Relaxed structures: Fm-3m SrF2(110) on P63/mmc WSe2(0001)

4 cells of SrF2(110) on 10 of WSe2(0001), with [001] along [1-100]; the film is strained by +1.0% and −1.0% in the plane and +0.1% along its normal. The learned potential PET-MAD placed the film on the substrate, for up to three pairs of terminations. DFT then relaxed up to 6 Å on each side of the interface, with the rest of the substrate held and the rest of the film rigid, and the same atoms of each slab alone.

The interface (72 F, 80 Se, 36 Sr and 40 W atoms), relaxed in r2SCAN+rVV10:
228
Lattice="0 5.7146 0 -16.4966 0 0 0 0 56" pbc="T T F"
Se -14.841 0.946 6.718
Se -11.541 0.946 6.718
Se -8.242 0.946 6.718
Se -4.942 0.946 6.718
Se -1.643 0.946 6.718
Se -16.49 3.803 6.718
Se -13.191 3.803 6.718
Se -9.892 3.803 6.718
Se -6.592 3.803 6.718
Se -3.293 3.803 6.718
W -16.493 1.898 8.381
W -13.194 1.898 8.381
W -9.894 1.898 8.381
W -6.595 1.898 8.381
W -3.296 1.898 8.381
W -14.843 4.755 8.381
W -11.544 4.755 8.381
W -8.245 4.755 8.381
W -4.945 4.755 8.381
W -1.646 4.755 8.381
Se -14.843 0.945 10.042
Se -11.544 0.945 10.042
Se -8.245 0.945 10.042
Se -4.945 0.945 10.042
Se -1.646 0.945 10.042
Se -16.493 3.803 10.042
Se -13.193 3.803 10.042
Se -9.894 3.803 10.042
Se -6.595 3.803 10.042
Se -3.296 3.803 10.042
Se -13.197 1.905 13.358
Se -9.898 1.905 13.358
Se -6.599 1.905 13.358
Se -3.299 1.905 13.358
Se 0 1.905 13.358
Se -14.847 4.762 13.358
Se -11.548 4.762 13.358
Se -8.248 4.762 13.358
Se -4.949 4.762 13.358
Se -1.65 4.762 13.358
W -14.847 0.952 15.024
W -11.548 0.952 15.024
W -8.248 0.952 15.024
W -4.949 0.952 15.024
W -1.65 0.952 15.024
W -13.197 3.81 15.024
W -9.898 3.81 15.024
W -6.599 3.81 15.024
W -3.299 3.81 15.024
W 0 3.81 15.024
Se -13.197 1.905 16.69
Se -9.898 1.905 16.69
Se -6.599 1.905 16.69
Se -3.299 1.905 16.69
Se 0 1.905 16.69
Se -14.847 4.762 16.69
Se -11.548 4.762 16.69
Se -8.248 4.762 16.69
Se -4.949 4.762 16.69
Se -1.65 4.762 16.69
Se -14.847 0.952 19.899
Se -11.548 0.952 19.899
Se -8.248 0.952 19.899
Se -4.949 0.952 19.899
Se -1.65 0.952 19.899
Se -13.197 3.81 19.899
Se -9.898 3.81 19.899
Se -6.599 3.81 19.899
Se -3.299 3.81 19.899
Se 0 3.81 19.899
W -13.197 1.905 21.566
W -9.898 1.905 21.566
W -6.599 1.905 21.566
W -3.299 1.905 21.566
W 0 1.905 21.566
W -14.847 4.762 21.566
W -11.548 4.762 21.566
W -8.248 4.762 21.566
W -4.949 4.762 21.566
W -1.65 4.762 21.566
Se -14.847 0.952 23.232
Se -11.548 0.952 23.232
Se -8.248 0.952 23.232
Se -4.949 0.952 23.232
Se -1.65 0.952 23.232
Se -13.197 3.81 23.232
Se -9.898 3.81 23.232
Se -6.599 3.81 23.232
Se -3.299 3.81 23.232
Se 0 3.81 23.232
Se -13.204 1.783 26.496
Se -9.899 1.782 26.495
Se -6.598 1.786 26.499
Se -3.303 1.788 26.499
Se -0.007 1.787 26.499
Se -14.854 4.639 26.493
Se -11.552 4.64 26.484
Se -8.248 4.64 26.491
Se -4.951 4.639 26.502
Se -1.654 4.638 26.503
W -14.855 0.824 28.16
W -11.552 0.821 28.156
W -8.248 0.824 28.159
W -4.95 0.828 28.162
W -1.656 0.828 28.161
W -13.199 3.694 28.158
W -9.903 3.695 28.155
W -6.606 3.692 28.168
W -3.303 3.69 28.174
W -0.001 3.691 28.17
Se -13.2 1.783 29.814
Se -9.903 1.784 29.812
Se -6.602 1.782 29.823
Se -3.303 1.781 29.829
Se -0.005 1.78 29.825
Se -14.843 4.637 29.835
Se -11.55 4.636 29.828
Se -8.26 4.637 29.833
Se -4.957 4.638 29.84
Se -1.65 4.639 29.84
F -3.381 5.193 32.941
F -15.739 2.185 32.975
F -11.629 2.182 32.951
F -7.524 2.185 32.968
F -3.386 2.183 32.997
F -15.77 5.193 32.967
F -11.634 5.196 33.001
F -7.494 5.194 32.975
Sr -13.695 0.82 33.083
Sr -9.569 0.82 33.086
Sr -5.445 0.826 33.066
Sr -1.322 0.826 33.063
Sr -15.759 3.676 34.921
Sr -11.632 3.668 34.924
Sr -7.505 3.674 34.922
Sr -3.383 3.683 34.919
F -13.691 2.248 35.008
F -9.572 2.247 35.009
F -5.449 2.252 34.999
F -1.319 2.253 34.998
F -13.699 5.089 35.003
F -9.566 5.087 35.004
F -5.44 5.101 34.992
F -1.326 5.103 34.99
Sr -13.695 0.807 37.039
Sr -9.569 0.806 37.039
Sr -5.445 0.811 37.035
Sr -1.323 0.812 37.034
F -15.756 2.235 37.009
F -11.632 2.23 37.013
F -7.508 2.233 37.01
F -3.384 2.239 37.005
F -15.76 5.098 37.014
F -11.633 5.095 37.014
F -7.504 5.098 37.014
F -3.383 5.101 37.015
F -13.694 2.239 39.053
F -9.57 2.239 39.053
F -5.446 2.239 39.053
F -1.322 2.239 39.053
Sr -15.757 3.662 39.053
Sr -11.633 3.662 39.053
Sr -7.508 3.662 39.053
Sr -3.384 3.662 39.053
F -13.695 5.084 39.053
F -9.57 5.084 39.053
F -5.446 5.084 39.053
F -1.322 5.084 39.053
Sr -13.695 0.804 41.096
Sr -9.57 0.804 41.096
Sr -5.446 0.804 41.096
Sr -1.322 0.804 41.096
F -15.757 2.227 41.096
F -11.633 2.227 41.096
F -7.508 2.227 41.096
F -3.384 2.227 41.096
F -15.757 5.096 41.096
F -11.632 5.096 41.096
F -7.508 5.096 41.096
F -3.384 5.096 41.096
F -13.694 2.239 43.139
F -9.57 2.239 43.139
F -5.446 2.239 43.139
F -1.322 2.239 43.139
Sr -15.757 3.662 43.139
Sr -11.633 3.662 43.139
Sr -7.508 3.662 43.139
Sr -3.384 3.662 43.139
F -13.695 5.084 43.139
F -9.57 5.084 43.139
F -5.446 5.084 43.139
F -1.322 5.084 43.139
Sr -13.695 0.804 45.16
Sr -9.571 0.804 45.16
Sr -5.447 0.804 45.16
Sr -1.323 0.804 45.16
F -15.756 2.23 45.193
F -11.632 2.23 45.193
F -7.508 2.23 45.193
F -3.384 2.23 45.193
F -15.756 5.091 45.195
F -11.632 5.091 45.195
F -7.508 5.091 45.195
F -3.383 5.091 45.195
F -13.694 2.241 47.197
F -9.57 2.241 47.197
F -5.446 2.241 47.197
F -1.322 2.241 47.197
F -13.694 5.081 47.199
F -9.57 5.081 47.199
F -5.446 5.081 47.199
F -1.322 5.081 47.199
Sr -15.758 3.662 47.281
Sr -11.634 3.662 47.281
Sr -7.51 3.662 47.281
Sr -3.386 3.662 47.281
Sr -13.695 0.804 49.111
Sr -9.57 0.804 49.111
Sr -5.446 0.804 49.111
Sr -1.322 0.804 49.111
F -15.755 2.143 49.233
F -11.631 2.143 49.233
F -7.507 2.143 49.233
F -3.383 2.143 49.233
F -15.755 5.177 49.24
F -11.631 5.177 49.24
F -7.507 5.177 49.24
F -3.383 5.177 49.24

The strained slab of Fm-3m SrF2(110) alone (72 F and 36 Sr atoms), relaxed in r2SCAN+rVV10:
108
Lattice="0 5.7146 0 -16.4966 0 0 0 0 30.24" pbc="T T F"
F -15.758 2.1 6.984
F -11.631 2.101 6.983
F -7.507 2.1 6.983
F -3.383 2.101 6.982
F -15.755 5.135 6.978
F -11.632 5.135 6.976
F -7.507 5.133 6.978
F -3.383 5.132 6.975
Sr -13.697 0.762 7.108
Sr -9.57 0.761 7.107
Sr -5.446 0.76 7.107
Sr -1.323 0.761 7.107
Sr -15.76 3.619 8.935
Sr -11.635 3.619 8.931
Sr -7.511 3.619 8.933
Sr -3.387 3.619 8.933
F -13.695 2.202 9.02
F -9.569 2.2 9.018
F -5.446 2.199 9.017
F -1.323 2.198 9.018
F -13.695 5.037 9.019
F -9.57 5.039 9.018
F -5.446 5.038 9.018
F -1.323 5.038 9.017
F -15.756 2.188 11.024
F -11.633 2.186 11.024
F -7.508 2.187 11.025
F -3.385 2.187 11.025
F -15.757 5.05 11.024
F -11.632 5.051 11.025
F -7.508 5.05 11.024
F -3.384 5.05 11.024
Sr -13.693 0.761 11.057
Sr -9.571 0.761 11.057
Sr -5.447 0.762 11.057
Sr -1.323 0.761 11.057
F -13.695 2.196 13.078
F -9.571 2.196 13.078
F -5.447 2.196 13.078
F -1.323 2.196 13.078
Sr -15.757 3.619 13.078
Sr -11.633 3.619 13.078
Sr -7.509 3.619 13.078
Sr -3.385 3.619 13.078
F -13.695 5.042 13.078
F -9.571 5.042 13.078
F -5.447 5.042 13.078
F -1.323 5.042 13.078
Sr -13.695 0.761 15.121
Sr -9.571 0.761 15.121
Sr -5.447 0.761 15.121
Sr -1.323 0.761 15.121
F -15.757 2.184 15.121
F -11.633 2.184 15.121
F -7.509 2.184 15.121
F -3.385 2.184 15.121
F -15.757 5.053 15.121
F -11.633 5.053 15.121
F -7.509 5.053 15.121
F -3.385 5.053 15.121
F -13.695 2.196 17.164
F -9.571 2.196 17.164
F -5.447 2.196 17.164
F -1.323 2.196 17.164
Sr -15.757 3.619 17.164
Sr -11.633 3.619 17.164
Sr -7.509 3.619 17.164
Sr -3.385 3.619 17.164
F -13.695 5.042 17.164
F -9.571 5.042 17.164
F -5.447 5.042 17.164
F -1.323 5.042 17.164
Sr -13.696 0.761 19.185
Sr -9.572 0.761 19.185
Sr -5.447 0.761 19.185
Sr -1.323 0.761 19.185
F -15.757 2.187 19.218
F -11.632 2.187 19.218
F -7.508 2.187 19.218
F -3.384 2.187 19.218
F -15.756 5.048 19.22
F -11.632 5.048 19.22
F -7.508 5.048 19.22
F -3.384 5.048 19.22
F -13.694 2.199 21.222
F -9.57 2.199 21.222
F -5.446 2.199 21.222
F -1.322 2.199 21.222
F -13.695 5.038 21.224
F -9.57 5.038 21.224
F -5.446 5.038 21.224
F -1.322 5.038 21.224
Sr -15.758 3.619 21.306
Sr -11.634 3.619 21.306
Sr -7.51 3.619 21.306
Sr -3.386 3.619 21.306
Sr -13.695 0.761 23.136
Sr -9.571 0.761 23.136
Sr -5.447 0.761 23.136
Sr -1.323 0.761 23.136
F -15.756 2.1 23.258
F -11.632 2.1 23.258
F -7.508 2.1 23.258
F -3.383 2.1 23.258
F -15.756 5.134 23.265
F -11.632 5.134 23.265
F -7.507 5.134 23.265
F -3.383 5.134 23.265
